Relaxed structures from a DFT study of interstitial H at the Ga core of the 90° Shockley partial in GaAs (F-43m)

They can include metastable forms and reference structures, such as a clean host or a free molecule. Learned potentials proposed many of the starting structures, and made any amorphous part.

The defect in the dipole's cell (As288Ga288H, charge +2, net moment 1 μB), relaxed in r2SCAN:
577
Lattice="19.6274 -19.6999 0.0151 21.968 19.6999 -0.0305 0 0 16.0337" pbc="T T T"
As 15.678 -13.53 0.008
Ga 17.997 -12.707 0.009
Ga 24.898 -12.672 0.005
As 10.981 -10.257 0.018
As 17.968 -10.247 0.008
As 24.878 -10.233 0.003
Ga 20.286 -9.431 0.006
As 20.323 -6.973 0.008
As 27.202 -6.991 0.001
Ga 22.641 -6.152 0.005
Ga 29.505 -6.201 0.021
Ga 8.593 -6.136 0.011
Ga 15.703 -6.142 0.004
As 8.505 -3.672 0.004
As 15.828 -3.684 0.004
As 22.764 -3.692 0.004
As 29.562 -3.745 0.013
Ga 3.802 -2.876 0.004
Ga 18.191 -2.868 0.008
Ga 25.084 -2.864 -0.004
As 18.521 -0.423 0.02
Ga 1.091 0.42 0.008
Ga 7.9 0.449 0.016
Ga 20.85 0.423 -0.004
As 35.445 2.826 0.001
As 21.143 2.87 0.002
As 14.371 3.004 0.002
Ga 23.476 3.707 -0.003
Ga 37.754 3.713 -0.016
Ga 16.658 3.757 0.006
As 30.602 6.101 0.028
As 16.716 6.189 0.01
As 23.584 6.161 -0.001
Ga 19.012 6.993 0.001
Ga 25.914 6.971 0.002
Ga 32.938 6.953 -0.004
As 12.137 9.419 -0.01
As 19.026 9.438 0.004
As 25.947 9.433 -0.003
Ga 14.435 10.21 0.029
Ga 21.323 10.263 -0.007
Ga 28.272 10.25 0.007
As 21.28 12.718 -0.012
As 28.245 12.717 -0.012
Ga 16.689 13.464 -0.009
Ga 23.581 13.537 -0.017
Ga 18.847 16.798 -0.023
As 3.436 -0.422 0.058
Ga 30.587 3.616 0.084
As 14.405 12.646 0.07
Ga 31.872 -3.018 0.216
Ga 13.903 0.624 0.277
As 32.43 -0.628 0.723
Ga 11.652 0.64 1.302
As 34.723 -0.619 1.737
As 12.235 -3.569 1.87
As 28.791 -0.477 1.949
Ga 24.328 0.425 1.935
As 10.985 2.949 1.902
As 16.98 -16.815 2.007
Ga 19.281 -15.98 2.01
As 19.167 -13.53 2.009
As 26.049 -13.504 1.991
Ga 14.469 -12.745 2.014
Ga 21.469 -12.708 2.007
As 14.465 -10.262 2.009
As 21.438 -10.256 2.007
As 28.307 -10.252 1.993
Ga 30.618 -9.504 2.005
Ga 9.816 -9.403 2.025
Ga 16.799 -9.433 2.014
Ga 23.739 -9.43 2.009
As 30.606 -7.079 2.01
As 16.84 -6.964 2.021
As 23.769 -6.98 2.007
As 9.828 -6.908 2.01
Ga 19.177 -6.153 2.014
Ga 26.074 -6.175 2.003
Ga 12.175 -6.061 1.951
As 5.019 -3.679 2.015
As 19.306 -3.693 2.021
As 26.167 -3.719 2
Ga 35.105 -3.038 2.007
Ga 21.644 -2.859 2.005
Ga 28.47 -2.934 2.014
Ga 7.339 -2.823 2.045
Ga 14.681 -2.817 1.989
As 21.971 -0.411 1.99
Ga 4.623 0.433 2.039
Ga 39.269 0.433 1.965
As 4.239 2.877 1.992
As 17.718 2.872 2.013
As 24.638 2.871 1.99
Ga 34.154 3.572 2.005
Ga 20.027 3.701 2.009
Ga 27.011 3.667 1.998
Ga 6.489 3.76 1.956
Ga 13.228 3.842 1.971
As 27.089 6.136 2
As 34.101 6.072 1.992
As 20.13 6.154 2.006
As 13.278 6.253 2.006
Ga 29.436 6.937 2.039
Ga 8.703 7.023 1.952
Ga 15.586 6.993 2.014
Ga 22.439 6.986 2.004
As 15.585 9.425 2.028
As 22.473 9.443 2.001
As 29.462 9.425 2.011
Ga 17.876 10.243 2.009
Ga 24.787 10.265 1.999
As 17.833 12.689 2.007
As 24.759 12.727 1.991
Ga 20.118 13.523 1.994
Ga 27.075 13.556 1.994
As 20.005 15.977 1.98
Ga 22.283 16.815 1.974
As 21.96 19.272 1.976
Ga 32.891 -6.302 2.117
As 7.024 -0.358 2.14
As 15.176 -0.401 2.087
Ga 17.484 0.42 2.052
As 31.709 2.77 2.136
As 32.853 -3.872 2.24
Ga 31.034 0.395 2.454
As 11.657 -0.357 3.644
Ga 11.144 -2.775 3.922
As 38.071 -0.431 3.905
Ga 27.646 0.403 3.903
Ga 35.687 0.415 3.874
Ga 9.886 3.826 3.923
As 9.853 6.247 3.948
As 20.44 -16.82 4.011
Ga 22.725 -15.982 4.01
As 15.674 -13.541 4.012
As 22.616 -13.537 4.01
Ga 17.995 -12.715 4.011
Ga 24.905 -12.715 4.006
As 10.981 -10.267 4.023
As 17.97 -10.257 4.012
As 24.865 -10.273 4.009
Ga 27.159 -9.473 4.001
Ga 13.303 -9.394 4.005
Ga 20.288 -9.438 4.011
As 20.327 -6.982 4.012
As 27.158 -7.043 4.008
As 13.323 -6.902 3.986
Ga 29.468 -6.334 4.014
Ga 22.64 -6.154 4.009
Ga 15.681 -6.114 4.023
Ga 8.665 -6.038 4.02
As 29.459 -3.92 4.002
As 36.236 -3.769 4.03
As 22.761 -3.699 4.006
As 15.777 -3.646 4.035
As 8.681 -3.525 4.015
Ga 3.784 -2.886 4.009
Ga 18.163 -2.851 4.022
Ga 25.076 -2.878 4
As 3.451 -0.428 3.997
As 25.347 -0.425 3.975
Ga 1.124 0.427 3.984
Ga 20.873 0.422 4.026
As 28.15 2.826 4.025
As 14.284 2.886 3.964
As 21.157 2.871 4.008
As 35.415 2.857 3.993
As 7.605 3.009 3.985
Ga 16.592 3.693 4.01
Ga 23.491 3.702 3.998
Ga 37.751 3.701 3.973
As 16.684 6.144 4.017
As 23.597 6.162 4.002
Ga 32.94 6.939 4.006
Ga 12.146 7.029 4.009
Ga 18.987 6.964 4.009
Ga 25.927 6.982 4.001
As 19.014 9.415 4.008
As 12.132 9.451 4.013
As 25.968 9.452 3.999
Ga 14.444 10.198 4.041
Ga 21.311 10.25 4.005
Ga 28.298 10.286 4.007
As 21.272 12.705 3.998
As 28.3 12.772 3.993
Ga 16.69 13.482 4.019
Ga 23.573 13.528 3.992
As 23.456 15.984 3.98
Ga 18.849 16.818 3.976
As 18.517 -0.408 4.082
Ga 14.012 0.428 4.067
Ga 30.57 3.608 4.132
As 30.596 6.094 4.071
As 14.423 12.625 4.08
Ga 31.668 -3.045 4.244
Ga 8.014 0.618 4.197
As 31.152 -0.641 4.772
Ga 10.398 0.632 5.473
As 28.85 -0.625 5.763
As 34.775 -0.482 5.923
Ga 39.24 0.422 5.917
As 10.947 2.968 5.927
As 21.967 19.282 5.945
As 16.958 -16.823 6.01
Ga 19.267 -15.991 6.011
As 19.157 -13.537 6.017
As 26.049 -13.501 6.02
Ga 14.506 -12.702 6.017
Ga 21.462 -12.717 6.016
As 21.429 -10.264 6.017
As 28.31 -10.254 6.005
As 14.483 -10.234 6.006
Ga 30.612 -9.479 6.034
Ga 9.816 -9.407 6.027
Ga 16.814 -9.424 6.015
Ga 23.73 -9.442 6.011
As 30.604 -7.052 6.041
As 16.854 -6.964 6.011
As 23.755 -6.994 6.015
As 9.826 -6.914 6.024
Ga 19.188 -6.152 6.015
Ga 26.059 -6.204 6.014
Ga 12.17 -6.063 6.008
As 26.127 -3.759 6.014
As 5 -3.704 6.006
As 19.317 -3.697 6.012
As 12.221 -3.568 6.002
Ga 28.425 -3.029 5.988
Ga 7.316 -2.853 6.001
Ga 21.654 -2.864 6.012
Ga 35.078 -2.945 6.017
As 21.987 -0.418 6.019
Ga 4.498 0.439 6.006
Ga 24.307 0.437 5.999
As 4.238 2.888 5.999
As 17.698 2.867 6.017
As 24.622 2.881 6.01
Ga 13.261 3.736 5.987
Ga 20.021 3.69 6.008
Ga 26.978 3.695 6.002
Ga 34.234 3.689 6.035
Ga 6.5 3.763 6.02
As 20.126 6.148 6.012
As 13.262 6.176 6
As 27.078 6.156 6.013
As 34.154 6.151 6.009
Ga 8.71 7.013 5.969
Ga 15.565 6.967 6.024
Ga 22.439 6.975 6.006
Ga 29.421 6.965 6.047
As 15.577 9.405 6.042
As 22.471 9.434 6.006
As 29.456 9.443 6.019
Ga 17.873 10.223 6.013
Ga 24.786 10.252 6.003
As 17.84 12.667 6.01
As 24.752 12.714 5.995
Ga 20.117 13.527 6
Ga 27.068 13.535 5.993
As 20.004 15.985 5.985
Ga 22.285 16.822 5.982
Ga 32.9 -6.29 6.094
Ga 14.637 -2.784 6.057
As 6.812 -0.418 6.061
Ga 17.321 0.425 6.073
As 32.867 -3.858 6.173
As 14.911 -0.331 6.199
As 31.909 2.822 6.15
Ga 32.55 0.441 6.459
As 10.172 -0.409 7.721
Ga 10.822 -2.813 7.92
As 25.506 -0.423 7.941
Ga 27.899 0.416 7.898
Ga 35.928 0.391 7.877
Ga 9.871 3.801 7.949
As 20.429 -16.823 8.015
Ga 22.714 -15.987 8.015
As 15.678 -13.53 8.024
As 22.62 -13.534 8.018
Ga 17.997 -12.707 8.025
Ga 24.9 -12.676 8.011
As 10.98 -10.257 8.036
As 17.968 -10.248 8.024
As 24.878 -10.235 8.016
Ga 13.312 -9.419 8.014
Ga 20.286 -9.431 8.022
Ga 27.182 -9.437 8.01
As 20.323 -6.974 8.024
As 27.202 -6.991 8.02
As 13.352 -6.942 7.991
Ga 22.641 -6.151 8.021
Ga 29.505 -6.201 8.038
Ga 8.594 -6.141 8.029
Ga 15.703 -6.142 8.017
As 36.227 -3.795 8.003
As 8.505 -3.679 8.026
As 15.83 -3.684 8.01
As 22.764 -3.692 8.02
As 29.562 -3.745 8.031
Ga 3.806 -2.88 8.019
Ga 18.193 -2.868 8.019
Ga 25.084 -2.864 8.012
As 3.451 -0.423 8.033
As 18.533 -0.423 8.015
As 38.225 -0.438 7.956
Ga 1.099 0.421 8.003
Ga 20.857 0.424 8
As 35.445 2.826 8.017
As 7.632 2.898 8.004
As 21.145 2.871 8.016
As 28.186 2.854 7.983
As 14.369 3.001 8.02
Ga 23.477 3.707 8.012
Ga 37.754 3.713 7.999
Ga 16.656 3.757 8.023
As 30.602 6.102 8.046
As 9.843 6.223 7.971
As 16.715 6.189 8.027
As 23.584 6.161 8.015
Ga 12.145 6.992 8.002
Ga 19.011 6.993 8.018
Ga 25.914 6.971 8.018
Ga 32.938 6.953 8.014
As 12.136 9.417 8.008
As 19.025 9.438 8.021
As 25.947 9.432 8.013
Ga 14.434 10.209 8.046
Ga 28.272 10.249 8.024
Ga 21.323 10.263 8.01
As 21.28 12.718 8.005
As 28.244 12.716 8.007
Ga 16.689 13.464 8.007
Ga 23.582 13.538 8
As 23.47 15.995 7.988
Ga 18.848 16.798 7.992
Ga 7.896 0.438 8.062
Ga 30.587 3.616 8.101
As 14.405 12.646 8.087
Ga 31.872 -3.018 8.233
Ga 13.902 0.62 8.295
As 32.43 -0.628 8.741
Ga 11.66 0.63 9.343
As 34.724 -0.619 9.754
As 12.246 -3.572 9.876
As 10.988 2.94 9.914
As 16.981 -16.816 10.021
Ga 19.282 -15.981 10.024
As 19.168 -13.531 10.024
As 26.04 -13.496 10.005
Ga 14.47 -12.745 10.03
Ga 21.47 -12.709 10.021
As 14.466 -10.262 10.024
As 21.437 -10.256 10.023
As 28.306 -10.257 10.012
Ga 30.616 -9.505 10.022
Ga 9.816 -9.401 10.044
Ga 16.8 -9.432 10.03
Ga 23.738 -9.43 10.022
As 30.605 -7.081 10.027
As 16.839 -6.963 10.036
As 23.768 -6.98 10.023
As 9.829 -6.906 10.03
Ga 19.177 -6.151 10.03
Ga 26.073 -6.174 10.02
Ga 12.178 -6.062 9.964
As 5.009 -3.689 10.036
As 19.305 -3.691 10.035
As 26.165 -3.718 10.017
Ga 35.105 -3.038 10.023
Ga 21.644 -2.858 10.021
Ga 28.469 -2.934 10.031
Ga 14.696 -2.816 9.999
As 28.789 -0.477 9.967
As 21.97 -0.41 10.003
Ga 4.566 0.425 10.041
Ga 17.52 0.418 10.05
Ga 24.327 0.426 9.951
Ga 39.274 0.433 9.975
As 4.221 2.876 10.007
As 17.726 2.872 10.026
As 24.638 2.872 10.006
Ga 34.154 3.572 10.022
Ga 20.031 3.702 10.024
Ga 27.011 3.667 10.014
Ga 6.464 3.771 9.965
Ga 13.233 3.836 9.995
As 27.089 6.136 10.016
As 34.101 6.072 10.009
As 13.278 6.248 10.024
As 20.132 6.155 10.022
Ga 8.7 7.016 9.971
Ga 15.585 6.992 10.032
Ga 22.44 6.985 10.02
As 15.585 9.424 10.045
As 22.472 9.442 10.017
As 29.463 9.426 10.028
Ga 17.876 10.243 10.026
Ga 24.786 10.262 10.016
As 17.833 12.689 10.023
As 24.754 12.723 10.009
Ga 20.117 13.523 10.011
Ga 27.07 13.548 10.013
As 20.004 15.977 9.996
Ga 22.282 16.815 9.99
As 21.968 19.274 9.979
Ga 32.891 -6.303 10.134
Ga 7.33 -2.845 10.068
As 6.93 -0.388 10.123
As 15.231 -0.406 10.071
Ga 29.437 6.937 10.056
As 31.709 2.77 10.154
As 32.853 -3.873 10.257
Ga 31.034 0.395 10.471
As 11.813 -0.39 11.667
Ga 11.188 -2.777 11.939
As 38.079 -0.43 11.92
Ga 27.644 0.403 11.921
Ga 35.692 0.415 11.89
Ga 9.873 3.79 11.924
As 20.431 -16.823 12.029
Ga 22.713 -15.984 12.03
As 15.675 -13.541 12.029
As 22.612 -13.538 12.028
Ga 17.996 -12.715 12.028
Ga 24.897 -12.71 12.022
As 10.982 -10.267 12.041
As 17.97 -10.257 12.029
As 24.863 -10.269 12.025
Ga 27.158 -9.474 12.018
Ga 13.304 -9.394 12.021
Ga 20.288 -9.438 12.027
As 20.326 -6.981 12.029
As 27.157 -7.043 12.025
As 13.325 -6.903 12.001
Ga 29.467 -6.334 12.03
Ga 22.64 -6.154 12.026
Ga 15.682 -6.113 12.039
Ga 8.668 -6.024 12.038
As 29.459 -3.92 12.019
As 36.236 -3.769 12.047
As 22.758 -3.698 12.023
As 8.697 -3.504 12.035
Ga 3.774 -2.888 12.029
Ga 25.074 -2.876 12.018
Ga 18.167 -2.849 12.038
As 3.425 -0.43 12.02
As 25.343 -0.423 11.993
Ga 1.108 0.423 12.003
Ga 20.877 0.422 12.043
As 28.149 2.826 12.042
As 14.3 2.873 11.979
As 21.159 2.872 12.024
As 35.417 2.857 12.009
As 7.563 3.051 12.009
Ga 16.599 3.692 12.024
Ga 23.492 3.702 12.015
Ga 37.753 3.701 11.99
As 16.689 6.143 12.033
As 9.846 6.222 11.966
As 23.598 6.163 12.018
Ga 32.94 6.939 12.022
Ga 12.138 7.02 12.023
Ga 18.99 6.964 12.025
Ga 25.928 6.983 12.018
As 12.128 9.444 12.03
As 19.014 9.415 12.025
As 25.969 9.453 12.016
Ga 21.311 10.249 12.021
Ga 28.3 10.289 12.024
As 21.27 12.704 12.015
As 28.302 12.776 12.011
Ga 16.688 13.481 12.035
Ga 23.569 13.525 12.01
As 23.449 15.981 11.998
Ga 18.85 16.817 11.993
As 15.782 -3.645 12.051
As 18.526 -0.406 12.099
Ga 14.113 0.4 12.063
Ga 30.57 3.608 12.148
As 30.596 6.094 12.088
Ga 14.44 10.194 12.057
As 14.422 12.622 12.097
Ga 7.696 0.656 12.187
Ga 31.668 -3.045 12.261
H 9.275 0.457 12.601
As 31.152 -0.641 12.789
Ga 10.708 0.621 13.557
As 28.849 -0.625 13.78
As 34.778 -0.482 13.939
Ga 39.241 0.421 13.938
As 10.96 2.994 13.942
As 16.957 -16.823 14.029
Ga 19.265 -15.991 14.032
As 19.157 -13.538 14.036
As 26.038 -13.485 14.042
Ga 14.507 -12.702 14.034
Ga 21.462 -12.717 14.035
As 21.428 -10.264 14.035
As 28.31 -10.257 14.02
As 14.484 -10.233 14.023
Ga 30.611 -9.48 14.049
Ga 9.816 -9.405 14.043
Ga 16.815 -9.423 14.032
Ga 23.729 -9.441 14.029
As 16.853 -6.963 14.03
As 23.754 -6.994 14.032
As 9.827 -6.911 14.04
Ga 19.187 -6.151 14.033
Ga 26.059 -6.203 14.031
Ga 12.174 -6.071 14.026
As 26.126 -3.758 14.03
As 4.994 -3.708 14.023
As 19.315 -3.695 14.032
As 12.236 -3.578 14.024
Ga 28.425 -3.029 14.004
Ga 21.653 -2.864 14.03
Ga 35.079 -2.945 14.033
Ga 7.305 -2.846 14.012
As 21.981 -0.417 14.043
Ga 24.303 0.437 14.019
As 4.221 2.883 14.022
As 17.704 2.868 14.035
As 24.621 2.881 14.028
Ga 13.278 3.743 13.994
Ga 20.024 3.691 14.026
Ga 26.978 3.695 14.019
Ga 6.468 3.787 14.046
As 20.128 6.148 14.029
As 13.268 6.18 14.013
As 27.078 6.156 14.03
As 34.155 6.151 14.025
Ga 8.707 7.009 13.982
Ga 15.57 6.97 14.038
Ga 22.44 6.975 14.022
As 22.47 9.433 14.023
As 29.456 9.443 14.036
Ga 17.874 10.223 14.029
Ga 24.785 10.251 14.02
As 17.839 12.667 14.027
As 24.749 12.711 14.012
Ga 20.116 13.527 14.017
Ga 27.063 13.533 14.009
As 20.002 15.985 14.002
Ga 22.282 16.822 14
As 21.966 19.282 13.972
As 30.604 -7.053 14.057
Ga 32.9 -6.291 14.11
Ga 14.65 -2.785 14.078
As 6.728 -0.422 14.111
Ga 4.44 0.424 14.056
Ga 17.34 0.425 14.099
Ga 34.235 3.689 14.052
Ga 29.421 6.965 14.064
As 15.579 9.407 14.058
As 32.867 -3.858 14.19
As 14.943 -0.335 14.225
As 31.909 2.822 14.167
Ga 32.551 0.441 14.475
As 10.184 -0.419 15.706
Ga 10.828 -2.826 15.934
Ga 27.899 0.416 15.915
Ga 35.928 0.391 15.895
As 20.427 -16.823 16.038
Ga 22.712 -15.986 16.04
As 22.619 -13.534 16.039
Ga 13.312 -9.42 16.033
Ga 27.182 -9.436 16.025
As 13.353 -6.943 16.013
As 36.227 -3.795 16.02
As 25.506 -0.423 15.958
As 38.225 -0.437 15.977
As 7.632 2.907 16.005
As 28.186 2.854 16
Ga 9.87 3.806 15.973
As 9.846 6.227 15.984
Ga 12.149 6.994 16.015
As 23.469 15.994 16.004
